Relaxed structures: In0.25Ga0.75As0.3125Sb0.6875/In0.5625Al0.4375As0.5Sb0.5 on InAs(001)

Each layer is strained to the substrate's lattice, and an alloy is one quasirandom cell.

A superlattice of the two layers (Al10As18Ga17In21Sb30), relaxed in r2SCAN:
96
Lattice="8.6069 0 0 0 8.6069 0 0 0 36.6837" pbc="T T T"
Ga 0.021 4.266 0.628
Ga 4.308 4.372 0.649
In 8.566 0.028 0.744
Ga 4.339 8.538 0.753
Sb 6.477 4.308 2.129
Sb 2.157 4.274 2.206
As 6.361 8.589 2.154
Sb 2.235 0.012 2.34
In 6.425 2.045 3.758
Ga 2.191 2.176 3.834
Ga 2.143 6.417 3.75
In 6.477 6.551 3.775
Sb 4.194 6.472 5.348
Sb 0.087 2.115 5.403
Sb 0.125 6.483 5.402
Sb 4.23 2.128 5.463
Ga 0.053 4.306 6.879
Ga 4.277 4.352 6.853
Ga 0.171 8.597 6.987
Ga 4.168 8.551 6.964
Sb 6.445 4.401 8.304
Sb 6.461 8.5 8.324
Sb 2.19 4.305 8.43
As 2.183 8.584 8.461
Ga 2.258 2.049 9.841
In 6.346 2.158 9.901
Ga 6.445 6.439 9.948
Ga 2.172 6.535 9.895
As 0.022 6.412 11.228
Sb 0.115 2.211 11.333
As 4.286 6.483 11.277
As 4.182 2.12 11.375
Ga 4.219 4.332 12.611
Ga 0.093 4.443 12.71
Ga 4.31 8.578 12.697
In 8.546 8.49 12.839
Sb 6.427 4.322 14.033
As 6.286 8.589 14.154
Sb 2.194 4.368 14.322
Sb 2.27 8.568 14.36
In 6.387 2.093 15.703
In 6.339 6.512 15.736
Ga 2.204 2.156 15.8
Ga 2.248 6.476 15.92
Sb 0.062 2.114 17.288
Sb 0.034 6.511 17.296
Sb 4.226 2.145 17.471
Sb 4.26 6.476 17.577
In 0.057 4.318 18.956
Al 4.214 4.28 19.022
Al 4.276 0.038 19.095
In 8.605 0.005 19.1
As 2.23 4.315 20.442
As 6.322 0.065 20.515
Sb 6.371 4.233 20.545
As 2.259 8.599 20.498
Al 6.4 2.022 21.993
In 2.201 2.174 21.967
In 2.257 6.434 22.012
In 6.346 6.554 22.116
Sb 8.524 2.102 23.535
Sb 4.388 2.216 23.668
As 4.266 6.404 23.711
Sb 0.033 6.504 23.671
Al 4.326 4.421 25.141
In 4.243 8.528 25.247
In 8.542 4.258 25.273
In 0.082 0.056 25.404
Sb 2.271 4.227 26.779
As 2.223 0.072 26.896
Sb 6.295 4.353 26.907
Sb 6.406 8.576 26.988
Al 2.323 2.056 28.309
Al 6.268 2.174 28.414
In 2.192 6.522 28.394
Al 6.406 6.446 28.538
Sb 0.024 2.159 29.657
As 8.532 6.474 29.782
As 4.259 2.117 29.868
As 4.368 6.485 29.951
Al 4.223 4.291 31.157
Al 4.319 0.011 31.284
In 0.09 4.378 31.321
In 8.561 8.563 31.357
As 2.324 4.344 32.687
As 2.275 8.569 32.655
As 6.307 0.052 32.785
Sb 6.311 4.226 32.756
In 2.239 2.137 34.131
Al 6.382 2.042 34.226
In 2.341 6.474 34.255
In 6.298 6.517 34.346
Sb 8.554 2.196 35.701
Sb 0.041 6.399 35.813
Sb 4.368 2.114 35.917
As 4.289 6.489 36.03
